Relaxed structures from a DFT study of the bcc Mo(110) / 21.4 O atoms per nm² / bcc Mo(110) junction

They can include metastable forms and reference structures, such as a clean host or a free molecule. Learned potentials proposed many of the starting structures, and made any amorphous part.

The stack (Mo84O12), relaxed in r2SCAN under constraints:
96
Lattice="7.7178 0 0 2.5726 7.2764 0 0 0 37" pbc="T T F"
Mo 3.859 0 6.5
Mo 1.286 0.91 6.5
Mo 6.432 1.819 6.5
Mo 3.859 2.729 6.5
Mo 1.286 3.638 6.5
Mo 6.432 4.548 6.5
Mo 3.859 5.457 6.5
Mo 9.004 6.367 6.5
Mo 0 0 8.728
Mo 5.145 0.91 8.728
Mo 2.573 1.819 8.728
Mo 7.718 2.729 8.728
Mo 5.145 3.638 8.728
Mo 2.573 4.548 8.728
Mo 7.718 5.457 8.728
Mo 5.145 6.367 8.728
Mo 3.858 -0.001 10.948
Mo 3.859 5.46 10.948
Mo 1.28 0.917 10.95
Mo 6.434 1.823 10.953
Mo 3.863 2.731 10.958
Mo 8.999 3.64 10.953
Mo 6.443 4.534 10.955
Mo 9.001 6.364 10.956
Mo 5.134 6.385 13.148
Mo 7.704 0.032 13.192
Mo 5.163 0.926 13.169
Mo 2.544 1.842 13.191
Mo 5.136 3.65 13.185
Mo 2.55 4.539 13.169
Mo 7.708 5.47 13.187
Mo 7.707 2.744 13.265
Mo 3.911 0.086 15.354
Mo 3.808 2.763 15.381
Mo 3.762 5.436 15.355
Mo 8.992 6.43 15.383
Mo 1.322 0.863 15.522
Mo 6.349 2.018 15.548
Mo 8.847 3.783 15.547
Mo 6.335 4.688 15.468
O 5.52 0.391 16.682
O 2.986 1.295 16.707
O 8.092 2.203 16.731
O 2.937 4.022 16.681
O 2.931 6.714 16.707
Mo 4.906 4.086 17.649
Mo 7.378 5.833 17.65
Mo 4.819 6.832 17.592
Mo 7.254 3.384 18.11
O 4.067 5.439 19.011
O 6.382 7.076 19.011
O 4.05 2.675 19.12
O 8.995 6.17 19.121
O 1.434 0.702 19.188
O 6.564 1.637 19.215
O 1.414 3.452 19.216
Mo 3.111 1.143 20.435
Mo 5.716 5.561 20.38
Mo 3.03 6.543 20.434
Mo 5.669 0.194 20.477
Mo 8.223 2.012 20.46
Mo 5.62 2.941 20.465
Mo 3.074 3.813 20.477
Mo 8.218 4.778 20.464
Mo 1.755 0.253 22.624
Mo 6.875 1.177 22.685
Mo 4.318 2.084 22.689
Mo 1.749 3.011 22.684
Mo 6.898 3.891 22.699
Mo 4.32 4.825 22.659
Mo 9.464 5.722 22.69
Mo 6.88 6.635 22.662
Mo 5.588 0.286 24.921
Mo 3.014 1.2 24.907
Mo 8.169 2.098 24.931
Mo 5.586 3.024 24.912
Mo 3.019 3.926 24.922
Mo 8.153 4.838 24.912
Mo 5.582 5.755 24.906
Mo 3.013 6.655 24.908
Mo 1.728 0.29 27.138
Mo 6.873 1.199 27.138
Mo 4.3 2.109 27.138
Mo 1.728 3.019 27.138
Mo 6.873 3.928 27.138
Mo 4.3 4.838 27.138
Mo 9.445 5.747 27.138
Mo 6.873 6.657 27.138
Mo 5.587 0.29 29.366
Mo 3.014 1.199 29.366
Mo 8.159 2.109 29.366
Mo 5.587 3.019 29.366
Mo 3.014 3.928 29.366
Mo 8.159 4.838 29.366
Mo 5.587 5.747 29.366
Mo 3.014 6.657 29.366

The stack (Mo84O12), relaxed in r2SCAN under constraints:
96
Lattice="7.7178 0 0 2.5726 7.2764 0 0 0 37" pbc="T T F"
Mo 3.859 0 6.5
Mo 1.286 0.91 6.5
Mo 6.432 1.819 6.5
Mo 3.859 2.729 6.5
Mo 1.286 3.638 6.5
Mo 6.432 4.548 6.5
Mo 3.859 5.457 6.5
Mo 9.004 6.367 6.5
Mo 0 0 8.728
Mo 5.145 0.91 8.728
Mo 2.573 1.819 8.728
Mo 7.718 2.729 8.728
Mo 5.145 3.638 8.728
Mo 2.573 4.548 8.728
Mo 7.718 5.457 8.728
Mo 5.145 6.367 8.728
Mo 1.284 0.918 10.941
Mo 3.866 2.73 10.947
Mo 8.999 3.641 10.947
Mo 6.432 1.822 10.962
Mo 6.435 4.545 10.954
Mo 3.863 5.462 10.953
Mo 9.002 6.37 10.956
Mo 6.435 7.274 10.952
Mo 7.694 0.022 13.195
Mo 5.141 0.939 13.188
Mo 2.552 1.844 13.171
Mo 7.68 2.762 13.229
Mo 5.138 3.661 13.213
Mo 2.555 4.559 13.168
Mo 7.705 5.474 13.196
Mo 5.134 6.397 13.171
Mo 3.862 0.096 15.383
Mo 1.203 0.978 15.395
Mo 3.788 2.764 15.388
Mo 8.937 3.725 15.391
Mo 3.847 5.479 15.408
Mo 8.998 6.508 15.384
Mo 6.349 4.716 15.516
Mo 6.31 2.006 15.58
O 2.888 4.058 16.626
O 2.943 6.798 16.646
O 5.477 0.403 16.744
O 2.829 1.24 16.701
O 8.033 2.294 16.705
O 8.043 4.948 16.82
Mo 4.865 4.02 17.686
Mo 4.946 6.791 17.787
Mo 7.166 3.536 18.113
Mo 7.247 6.306 18.214
O 4.069 5.379 19.08
O 1.506 0.756 19.195
O 6.71 1.81 19.199
O 4.062 2.648 19.156
O 1.451 3.528 19.254
O 9.224 6.268 19.274
Mo 3.229 1.044 20.32
Mo 5.763 5.611 20.384
Mo 5.751 0.286 20.512
Mo 8.336 2.072 20.505
Mo 5.678 2.954 20.517
Mo 3.114 3.818 20.516
Mo 8.265 4.848 20.492
Mo 3.175 6.601 20.509
Mo 1.859 0.288 22.671
Mo 6.987 1.206 22.729
Mo 4.398 2.112 22.712
Mo 1.845 3.028 22.705
Mo 6.978 3.93 22.729
Mo 4.406 4.853 22.704
Mo 9.556 5.768 22.732
Mo 6.974 6.666 22.687
Mo 3.107 1.229 24.938
Mo 5.677 3.052 24.948
Mo 3.11 3.957 24.944
Mo 8.249 4.865 24.947
Mo 5.677 5.782 24.946
Mo 5.673 0.321 24.953
Mo 8.255 2.132 24.959
Mo 3.112 6.686 24.953
Mo 1.821 0.322 27.172
Mo 6.966 1.231 27.172
Mo 4.394 2.141 27.172
Mo 1.821 3.05 27.172
Mo 6.966 3.96 27.172
Mo 4.394 4.87 27.172
Mo 9.539 5.779 27.172
Mo 6.966 6.689 27.172
Mo 5.68 0.322 29.4
Mo 3.107 1.231 29.4
Mo 8.253 2.141 29.4
Mo 5.68 3.05 29.4
Mo 3.107 3.96 29.4
Mo 8.253 4.869 29.4
Mo 5.68 5.779 29.4
Mo 3.107 6.689 29.4

The stack (Mo84O12), relaxed in r2SCAN under constraints:
96
Lattice="7.7178 0 0 2.5726 7.2764 0 0 0 37" pbc="T T F"
Mo 3.859 0 6.5
Mo 1.286 0.91 6.5
Mo 6.432 1.819 6.5
Mo 3.859 2.729 6.5
Mo 1.286 3.638 6.5
Mo 6.432 4.548 6.5
Mo 3.859 5.457 6.5
Mo 9.004 6.367 6.5
Mo 0 0 8.728
Mo 5.145 0.91 8.728
Mo 2.573 1.819 8.728
Mo 7.718 2.729 8.728
Mo 5.145 3.638 8.728
Mo 2.573 4.548 8.728
Mo 7.718 5.457 8.728
Mo 5.145 6.367 8.728
Mo 1.279 0.919 10.94
Mo 3.863 2.73 10.95
Mo 6.431 1.818 10.957
Mo 9.003 3.641 10.95
Mo 6.436 4.537 10.957
Mo 3.862 5.467 10.952
Mo 8.999 6.368 10.956
Mo 6.433 7.273 10.956
Mo 7.689 0.025 13.213
Mo 5.14 0.925 13.177
Mo 2.557 1.842 13.179
Mo 7.691 2.752 13.247
Mo 5.14 3.66 13.188
Mo 2.564 4.548 13.16
Mo 7.709 5.471 13.194
Mo 5.133 6.395 13.169
Mo 8.968 6.452 15.347
Mo 3.84 0.085 15.393
Mo 3.829 2.795 15.359
Mo 8.951 3.708 15.389
Mo 3.818 5.479 15.387
Mo 1.264 0.933 15.497
Mo 6.301 1.985 15.537
Mo 6.356 4.699 15.518
O 5.439 0.332 16.703
O 2.937 1.396 16.688
O 7.985 2.27 16.73
O 2.981 4.068 16.668
O 2.879 6.755 16.686
O 8.067 4.776 16.883
Mo 4.648 7.113 17.713
Mo 4.768 4.34 17.835
Mo 7.045 6.112 18.002
Mo 7.073 3.511 18.154
O 3.61 0.296 19.148
O 3.817 5.746 19.119
O 8.752 6.484 19.232
O 1.181 1.056 19.278
O 6.341 1.979 19.299
O 3.78 3.058 19.263
Mo 5.507 5.926 20.432
Mo 2.79 1.572 20.539
Mo 7.999 5.044 20.535
Mo 2.752 6.886 20.529
Mo 5.365 0.506 20.58
Mo 7.962 2.4 20.568
Mo 5.4 3.266 20.589
Mo 2.859 4.234 20.633
Mo 1.527 0.601 22.733
Mo 6.661 1.526 22.763
Mo 4.091 2.437 22.794
Mo 1.518 3.357 22.802
Mo 6.672 4.244 22.791
Mo 4.072 5.171 22.752
Mo 9.224 6.083 22.794
Mo 6.657 6.982 22.752
Mo 5.359 0.632 25.019
Mo 2.787 1.539 25.014
Mo 7.942 2.45 25.024
Mo 5.356 3.365 25.001
Mo 2.79 4.271 25.016
Mo 7.922 5.186 25.015
Mo 5.359 6.098 25.013
Mo 2.786 6.998 24.996
Mo 1.501 0.636 27.237
Mo 6.647 1.545 27.237
Mo 4.074 2.455 27.237
Mo 1.501 3.364 27.237
Mo 6.647 4.274 27.237
Mo 4.074 5.183 27.237
Mo 9.219 6.093 27.237
Mo 6.647 7.003 27.237
Mo 5.36 0.636 29.465
Mo 2.788 1.545 29.465
Mo 7.933 2.455 29.465
Mo 5.36 3.364 29.465
Mo 2.788 4.274 29.465
Mo 7.933 5.183 29.465
Mo 5.36 6.093 29.465
Mo 2.788 7.003 29.465

The stack (Mo85O12), relaxed in r2SCAN under constraints:
97
Lattice="7.7178 0 0 2.5726 7.2764 0 0 0 37" pbc="T T F"
Mo 3.859 0 6.5
Mo 1.286 0.91 6.5
Mo 6.432 1.819 6.5
Mo 3.859 2.729 6.5
Mo 1.286 3.638 6.5
Mo 6.432 4.548 6.5
Mo 3.859 5.457 6.5
Mo 9.004 6.367 6.5
Mo 0 0 8.728
Mo 5.145 0.91 8.728
Mo 2.573 1.819 8.728
Mo 7.718 2.729 8.728
Mo 5.145 3.638 8.728
Mo 2.573 4.548 8.728
Mo 7.718 5.457 8.728
Mo 5.145 6.367 8.728
Mo 1.28 0.91 10.945
Mo 3.86 2.73 10.95
Mo 6.441 4.544 10.948
Mo 6.432 1.815 10.955
Mo 8.998 3.64 10.954
Mo 3.857 5.465 10.955
Mo 8.998 6.372 10.962
Mo 6.439 7.267 10.956
Mo 7.696 0.022 13.233
Mo 5.151 0.925 13.188
Mo 2.568 1.812 13.162
Mo 7.716 2.756 13.194
Mo 5.147 3.653 13.179
Mo 2.56 4.571 13.163
Mo 7.72 5.476 13.219
Mo 5.154 6.383 13.166
Mo 3.876 2.792 15.327
Mo 3.864 0.058 15.422
Mo 9.002 3.677 15.35
Mo 3.774 5.452 15.361
Mo 1.261 0.836 15.456
Mo 6.414 1.938 15.479
Mo 6.405 4.709 15.51
Mo 8.898 6.551 15.581
O 8.128 2.224 16.642
O 2.949 4.038 16.634
O 2.876 6.708 16.746
O 2.971 1.351 16.791
O 8.089 4.737 16.84
Mo 4.861 1.449 17.591
Mo 4.76 4.227 17.711
Mo 4.647 6.967 17.737
Mo 6.97 5.872 18.048
Mo 7.089 3.207 18.099
O 3.791 0.271 19.017
O 3.952 2.815 18.959
O 3.842 5.488 19.009
O 6.272 1.617 19.11
O 8.839 3.35 19.301
O 8.709 6.08 19.34
O 1.149 0.626 19.359
Mo 5.301 5.289 20.507
Mo 7.894 1.879 20.599
Mo 5.308 2.807 20.571
Mo 2.743 3.51 20.576
Mo 7.883 4.623 20.593
Mo 2.715 6.376 20.551
Mo 2.689 0.9 20.747
Mo 7.796 7.252 20.745
Mo 1.427 0.021 22.809
Mo 6.553 0.96 22.816
Mo 1.415 2.78 22.831
Mo 3.986 4.593 22.808
Mo 9.171 5.489 22.824
Mo 6.573 6.403 22.828
Mo 4.01 1.882 22.871
Mo 6.587 3.682 22.859
Mo 5.283 0.053 25.072
Mo 2.701 0.962 25.066
Mo 7.86 1.867 25.076
Mo 5.271 2.787 25.064
Mo 2.706 3.695 25.071
Mo 7.838 4.598 25.062
Mo 5.265 5.516 25.079
Mo 2.693 6.418 25.065
Mo 1.417 0.057 27.295
Mo 6.562 0.967 27.295
Mo 3.99 1.876 27.295
Mo 1.417 2.786 27.295
Mo 6.562 3.695 27.295
Mo 3.99 4.605 27.295
Mo 9.135 5.514 27.295
Mo 6.562 6.424 27.295
Mo 5.276 0.057 29.523
Mo 2.703 0.967 29.523
Mo 7.849 1.876 29.523
Mo 5.276 2.786 29.523
Mo 2.703 3.695 29.523
Mo 7.848 4.605 29.523
Mo 5.276 5.514 29.523
Mo 2.703 6.424 29.523

The stack (Mo84O12), relaxed in r2SCAN under constraints:
96
Lattice="7.7178 0 0 2.5726 7.2764 0 0 0 37" pbc="T T F"
Mo 3.859 0 6.5
Mo 1.286 0.91 6.5
Mo 6.432 1.819 6.5
Mo 3.859 2.729 6.5
Mo 1.286 3.638 6.5
Mo 6.432 4.548 6.5
Mo 3.859 5.457 6.5
Mo 9.004 6.367 6.5
Mo 0 0 8.728
Mo 5.145 0.91 8.728
Mo 2.573 1.819 8.728
Mo 7.718 2.729 8.728
Mo 5.145 3.638 8.728
Mo 2.573 4.548 8.728
Mo 7.718 5.457 8.728
Mo 5.145 6.367 8.728
Mo 1.281 0.922 10.947
Mo 9.003 3.643 10.948
Mo 3.864 5.465 10.949
Mo 6.429 1.821 10.955
Mo 3.862 2.732 10.951
Mo 6.438 4.538 10.958
Mo 9.002 6.372 10.952
Mo 6.434 7.27 10.955
Mo 7.691 0.024 13.202
Mo 5.136 0.936 13.182
Mo 2.555 1.834 13.171
Mo 7.69 2.749 13.25
Mo 5.137 3.663 13.191
Mo 2.564 4.552 13.162
Mo 7.704 5.473 13.196
Mo 5.133 6.393 13.174
Mo 3.835 0.097 15.39
Mo 3.842 2.809 15.384
Mo 8.964 3.702 15.368
Mo 3.787 5.477 15.38
Mo 8.955 6.455 15.353
Mo 1.277 0.928 15.51
Mo 6.341 1.983 15.507
Mo 6.334 4.685 15.545
O 5.418 0.323 16.704
O 2.941 1.395 16.708
O 8.007 2.297 16.72
O 2.978 4.067 16.714
O 2.865 6.772 16.676
O 8.136 4.907 16.77
Mo 4.623 7.1 17.713
Mo 4.679 4.244 17.883
Mo 6.999 6.107 17.957
Mo 7.222 3.599 18.214
O 5.587 2.52 18.495
O 3.704 5.672 19.035
O 3.575 0.204 19.163
O 8.691 6.518 19.245
O 1.159 0.984 19.272
O 8.984 3.709 19.289
Mo 5.402 5.757 20.392
Mo 5.395 3.12 20.451
Mo 2.989 4.078 20.467
Mo 7.976 5.015 20.539
Mo 2.705 6.867 20.493
Mo 5.341 0.505 20.629
Mo 2.796 1.411 20.612
Mo 8.017 2.344 20.59
Mo 1.534 0.49 22.713
Mo 6.659 4.148 22.742
Mo 4.084 5.059 22.716
Mo 9.25 5.964 22.748
Mo 6.659 6.881 22.716
Mo 6.643 1.419 22.772
Mo 4.086 2.352 22.776
Mo 1.507 3.249 22.75
Mo 5.372 0.531 24.981
Mo 2.791 1.431 24.975
Mo 7.945 2.341 24.98
Mo 5.356 3.26 24.982
Mo 2.798 4.166 24.987
Mo 7.928 5.074 24.972
Mo 5.361 5.985 24.979
Mo 2.785 6.884 24.981
Mo 1.509 0.528 27.206
Mo 6.654 1.438 27.206
Mo 4.081 2.347 27.206
Mo 1.509 3.257 27.206
Mo 6.654 4.166 27.206
Mo 4.081 5.076 27.206
Mo 9.226 5.986 27.206
Mo 6.654 6.895 27.206
Mo 5.368 0.528 29.434
Mo 2.795 1.438 29.434
Mo 7.94 2.347 29.434
Mo 5.368 3.257 29.434
Mo 2.795 4.166 29.434
Mo 7.94 5.076 29.434
Mo 5.368 5.986 29.434
Mo 2.795 6.895 29.434

The stack (Mo79O12), relaxed in r2SCAN under constraints:
91
Lattice="7.7178 0 0 2.5726 7.2764 0 0 0 37" pbc="T T F"
Mo 3.859 0 6.5
Mo 1.286 0.91 6.5
Mo 6.432 1.819 6.5
Mo 3.859 2.729 6.5
Mo 1.286 3.638 6.5
Mo 6.432 4.548 6.5
Mo 3.859 5.457 6.5
Mo 9.004 6.367 6.5
Mo 0 0 8.728
Mo 5.145 0.91 8.728
Mo 2.573 1.819 8.728
Mo 7.718 2.729 8.728
Mo 5.145 3.638 8.728
Mo 2.573 4.548 8.728
Mo 7.718 5.457 8.728
Mo 5.145 6.367 8.728
Mo 3.857 5.461 10.928
Mo 3.864 0.004 10.96
Mo 1.288 0.918 10.953
Mo 6.44 1.808 10.96
Mo 3.857 2.723 10.95
Mo 9 3.635 10.96
Mo 6.437 4.547 10.95
Mo 8.993 6.366 10.953
Mo 5.14 3.646 13.129
Mo 5.177 6.365 13.148
Mo 2.6 7.235 13.143
Mo 5.158 0.936 13.185
Mo 7.689 2.727 13.188
Mo 2.568 4.518 13.15
Mo 2.586 1.811 13.262
Mo 7.719 5.442 13.259
O 5.4 0.966 15.232
O 7.577 2.505 15.234
Mo 3.967 5.305 15.253
Mo 1.062 0.922 15.354
Mo 9.062 6.58 15.355
Mo 4.116 2.581 15.541
Mo 1.499 3.744 15.492
Mo 6.475 4.251 15.542
Mo 6.262 7.104 15.493
O 2.38 5.295 16.476
O 4.505 6.798 16.477
O 4.799 4.119 16.693
O 2.658 3.05 17.045
O 6.521 5.782 17.054
O 3.849 1.039 17.18
O 8.031 3.994 17.186
O 0.797 1.335 17.501
O 8.76 6.968 17.501
O 6.049 2.36 17.675
Mo 2.552 1.77 18.642
Mo 2.621 4.477 18.602
Mo 7.77 5.461 18.645
Mo 5.186 6.297 18.607
Mo 5.184 0.914 18.759
Mo 7.7 2.687 18.759
Mo 5.108 3.684 18.842
Mo 2.652 7.156 18.78
Mo 1.294 0.906 20.938
Mo 3.838 2.744 20.925
Mo 1.294 3.651 20.894
Mo 6.424 4.57 20.923
Mo 3.843 5.475 20.939
Mo 9.006 6.358 20.936
Mo 6.413 7.272 20.893
Mo 6.435 1.815 20.976
Mo 7.704 0.017 23.177
Mo 5.127 0.936 23.17
Mo 2.552 1.839 23.16
Mo 7.7 2.754 23.17
Mo 5.124 3.665 23.167
Mo 2.556 4.564 23.162
Mo 7.703 5.481 23.159
Mo 5.133 6.386 23.162
Mo 3.84 0.024 25.392
Mo 1.268 0.934 25.392
Mo 6.413 1.843 25.392
Mo 3.84 2.753 25.392
Mo 8.985 3.662 25.392
Mo 6.413 4.572 25.392
Mo 3.84 5.482 25.392
Mo 8.985 6.391 25.392
Mo 7.699 0.024 27.619
Mo 5.127 0.934 27.619
Mo 2.554 1.843 27.619
Mo 7.699 2.753 27.619
Mo 5.127 3.662 27.619
Mo 2.554 4.572 27.619
Mo 7.699 5.482 27.619
Mo 5.127 6.391 27.619

The stack (Mo86O12), relaxed in r2SCAN under constraints:
98
Lattice="7.7178 0 0 2.5726 7.2764 0 0 0 37" pbc="T T F"
Mo 3.859 0 6.5
Mo 1.286 0.91 6.5
Mo 6.432 1.819 6.5
Mo 3.859 2.729 6.5
Mo 1.286 3.638 6.5
Mo 6.432 4.548 6.5
Mo 3.859 5.457 6.5
Mo 9.004 6.367 6.5
Mo 0 0 8.728
Mo 5.145 0.91 8.728
Mo 2.573 1.819 8.728
Mo 7.718 2.729 8.728
Mo 5.145 3.638 8.728
Mo 2.573 4.548 8.728
Mo 7.718 5.457 8.728
Mo 5.145 6.367 8.728
Mo 6.438 1.814 10.95
Mo 1.29 3.641 10.949
Mo 1.278 0.911 10.961
Mo 3.859 2.725 10.958
Mo 6.428 4.547 10.95
Mo 3.861 5.455 10.955
Mo 8.996 6.366 10.951
Mo 6.437 7.27 10.954
Mo 5.154 0.903 13.199
Mo 2.579 1.813 13.151
Mo 7.704 2.727 13.201
Mo 5.157 3.624 13.201
Mo 2.561 4.558 13.168
Mo 7.734 5.444 13.196
Mo 5.152 6.36 13.205
Mo 2.588 7.243 13.216
Mo 3.912 0.017 15.314
Mo 1.243 0.858 15.301
Mo 3.872 2.792 15.318
Mo 1.333 3.524 15.341
Mo 8.983 6.269 15.419
Mo 6.485 1.766 15.493
Mo 6.398 4.631 15.463
Mo 3.839 5.286 15.515
O 7.468 3.413 16.726
O 7.33 6.048 16.684
O 4.632 1.566 16.821
O 2.366 0.208 16.982
O 7.747 1.063 17.07
O 2.496 5.674 17.08
O 2.222 2.914 17.232
Mo 5.495 3.163 17.818
Mo 5.607 5.781 17.984
Mo 3.157 1.527 18.422
Mo 3.346 4.265 18.366
Mo 3.379 7.03 18.409
Mo 8.365 2.435 18.51
O 6.533 4.429 19.101
O 6.418 1.907 19.155
O 6.642 7.143 19.204
O 1.467 4.101 19.437
O 9.376 6.774 19.524
Mo 2.557 0.126 20.672
Mo 7.61 1.01 20.722
Mo 5.03 2.073 20.675
Mo 5.079 4.656 20.655
Mo 2.46 2.792 20.764
Mo 7.643 3.825 20.81
Mo 2.58 5.534 20.825
Mo 7.72 6.548 20.836
Mo 6.342 0.113 22.977
Mo 3.78 1.014 22.967
Mo 1.206 1.908 22.971
Mo 6.349 2.834 22.955
Mo 3.793 3.726 23.005
Mo 8.938 4.645 23
Mo 6.351 5.569 22.955
Mo 3.791 6.452 22.958
Mo 2.507 0.097 25.204
Mo 7.653 1.013 25.211
Mo 5.077 1.915 25.205
Mo 2.508 2.826 25.207
Mo 7.642 3.738 25.202
Mo 5.076 4.644 25.2
Mo 2.5 5.564 25.21
Mo 7.644 6.469 25.203
Mo 6.358 0.097 27.433
Mo 3.785 1.006 27.433
Mo 1.213 1.916 27.433
Mo 6.358 2.825 27.433
Mo 3.785 3.735 27.433
Mo 8.931 4.644 27.433
Mo 6.358 5.554 27.433
Mo 3.785 6.464 27.433
Mo 2.499 0.097 29.661
Mo 7.644 1.006 29.661
Mo 5.072 1.916 29.661
Mo 2.499 2.825 29.661
Mo 7.644 3.735 29.661
Mo 5.072 4.644 29.661
Mo 2.499 5.554 29.661
Mo 7.644 6.464 29.661

The stack (Mo83O12), relaxed in r2SCAN under constraints:
95
Lattice="7.7178 0 0 2.5726 7.2764 0 0 0 37" pbc="T T F"
Mo 3.859 0 6.5
Mo 1.286 0.91 6.5
Mo 6.432 1.819 6.5
Mo 3.859 2.729 6.5
Mo 1.286 3.638 6.5
Mo 6.432 4.548 6.5
Mo 3.859 5.457 6.5
Mo 9.004 6.367 6.5
Mo 0 0 8.728
Mo 5.145 0.91 8.728
Mo 2.573 1.819 8.728
Mo 7.718 2.729 8.728
Mo 5.145 3.638 8.728
Mo 2.573 4.548 8.728
Mo 7.718 5.457 8.728
Mo 5.145 6.367 8.728
Mo 1.279 0.919 10.94
Mo 9.002 3.641 10.946
Mo 3.863 5.464 10.95
Mo 6.43 1.822 10.957
Mo 3.866 2.728 10.952
Mo 6.438 4.537 10.959
Mo 8.998 6.369 10.958
Mo 6.432 7.273 10.951
Mo 7.69 0.027 13.201
Mo 5.14 0.931 13.189
Mo 2.56 1.846 13.173
Mo 7.694 2.746 13.245
Mo 5.135 3.666 13.2
Mo 2.562 4.556 13.164
Mo 7.699 5.469 13.19
Mo 5.133 6.395 13.16
Mo 3.842 0.102 15.383
Mo 3.823 2.792 15.39
Mo 8.96 3.726 15.378
Mo 3.799 5.495 15.382
Mo 8.953 6.465 15.382
Mo 1.262 0.916 15.484
Mo 6.344 4.717 15.526
Mo 6.312 2.011 15.562
O 5.422 0.374 16.712
O 2.915 1.355 16.685
O 8.045 2.287 16.699
O 2.976 4.083 16.666
O 2.84 6.779 16.665
O 8.045 4.892 16.795
Mo 4.863 4.267 17.753
Mo 4.679 7.011 17.79
Mo 7.057 6.218 18.092
Mo 7.258 3.506 18.162
O 1.603 1.075 19.097
O 4.077 2.825 19.099
O 3.942 5.566 19.121
O 8.839 6.326 19.092
O 6.621 1.793 19.16
O 1.474 3.718 19.152
Mo 3.244 1.181 20.289
Mo 8.298 2.241 20.35
Mo 5.613 5.769 20.32
Mo 5.774 0.362 20.435
Mo 3.065 3.998 20.449
Mo 8.184 4.937 20.436
Mo 5.643 3.069 20.452
Mo 1.806 0.409 22.54
Mo 6.957 1.322 22.631
Mo 4.366 2.23 22.633
Mo 1.813 3.144 22.594
Mo 4.346 4.994 22.626
Mo 9.513 5.881 22.618
Mo 6.942 6.779 22.607
Mo 6.927 4.043 22.651
Mo 5.639 0.432 24.847
Mo 3.067 1.34 24.826
Mo 3.08 4.073 24.844
Mo 8.224 4.979 24.835
Mo 8.222 2.248 24.86
Mo 5.644 3.17 24.855
Mo 5.642 5.904 24.85
Mo 3.074 6.804 24.851
Mo 1.786 0.436 27.072
Mo 6.931 1.345 27.072
Mo 4.359 2.255 27.072
Mo 1.786 3.164 27.072
Mo 6.931 4.074 27.072
Mo 4.359 4.983 27.072
Mo 9.504 5.893 27.072
Mo 6.931 6.802 27.072
Mo 5.645 0.436 29.3
Mo 3.073 1.345 29.3
Mo 8.218 2.255 29.3
Mo 5.645 3.164 29.3
Mo 3.073 4.074 29.3
Mo 8.218 4.983 29.3
Mo 5.645 5.893 29.3
Mo 3.073 6.802 29.3

The stack (Mo83O12), relaxed in r2SCAN under constraints:
95
Lattice="7.7178 0 0 2.5726 7.2764 0 0 0 37" pbc="T T F"
Mo 3.859 0 6.5
Mo 1.286 0.91 6.5
Mo 6.432 1.819 6.5
Mo 3.859 2.729 6.5
Mo 1.286 3.638 6.5
Mo 6.432 4.548 6.5
Mo 3.859 5.457 6.5
Mo 9.004 6.367 6.5
Mo 0 0 8.728
Mo 5.145 0.91 8.728
Mo 2.573 1.819 8.728
Mo 7.718 2.729 8.728
Mo 5.145 3.638 8.728
Mo 2.573 4.548 8.728
Mo 7.718 5.457 8.728
Mo 5.145 6.367 8.728
Mo 3.855 0.001 10.948
Mo 6.433 1.822 10.949
Mo 8.999 3.639 10.949
Mo 3.857 5.463 10.948
Mo 1.282 0.917 10.952
Mo 3.861 2.73 10.961
Mo 6.442 4.536 10.957
Mo 9.004 6.367 10.96
Mo 5.136 6.38 13.146
Mo 7.698 0.043 13.191
Mo 5.145 0.923 13.191
Mo 2.539 1.851 13.19
Mo 5.142 3.653 13.182
Mo 2.558 4.553 13.192
Mo 7.704 5.465 13.183
Mo 7.706 2.745 13.258
Mo 3.892 0.09 15.343
Mo 3.764 5.457 15.341
Mo 3.811 2.76 15.381
Mo 6.342 4.675 15.449
Mo 8.992 6.425 15.382
Mo 1.314 0.874 15.463
Mo 6.332 1.998 15.568
Mo 8.87 3.791 15.566
O 2.929 1.326 16.571
O 2.921 6.777 16.57
O 5.485 0.363 16.692
O 8.102 2.187 16.695
O 2.975 4.046 16.691
Mo 4.925 4.099 17.6
Mo 7.36 5.82 17.602
Mo 7.282 3.345 18.071
O 6.622 1.587 19.144
O 4.099 2.578 19.073
O 1.442 3.382 19.146
O 4.032 5.225 19.077
O 9.069 6.092 19.075
O 6.595 7.037 19.078
O 1.46 0.665 19.201
Mo 5.747 5.517 20.24
Mo 3.115 1.072 20.325
Mo 3.097 6.515 20.325
Mo 5.695 0.13 20.383
Mo 8.264 1.955 20.419
Mo 5.675 2.876 20.395
Mo 3.126 3.77 20.381
Mo 8.262 4.705 20.397
Mo 1.794 0.199 22.56
Mo 6.917 1.124 22.631
Mo 4.356 2.028 22.602
Mo 1.787 2.953 22.63
Mo 6.93 3.849 22.616
Mo 4.358 4.774 22.58
Mo 9.505 5.669 22.603
Mo 6.916 6.584 22.581
Mo 5.624 0.239 24.845
Mo 3.052 1.147 24.84
Mo 5.618 2.978 24.844
Mo 3.052 3.876 24.845
Mo 8.186 4.795 24.843
Mo 5.62 5.702 24.836
Mo 3.052 6.603 24.839
Mo 8.202 2.051 24.851
Mo 1.763 0.242 27.065
Mo 6.908 1.151 27.065
Mo 4.335 2.061 27.065
Mo 1.763 2.97 27.065
Mo 6.908 3.88 27.065
Mo 4.335 4.789 27.065
Mo 9.481 5.699 27.065
Mo 6.908 6.608 27.065
Mo 5.622 0.242 29.293
Mo 3.049 1.151 29.293
Mo 8.194 2.061 29.293
Mo 5.622 2.97 29.293
Mo 3.049 3.88 29.293
Mo 8.194 4.789 29.293
Mo 5.622 5.699 29.293
Mo 3.049 6.608 29.293
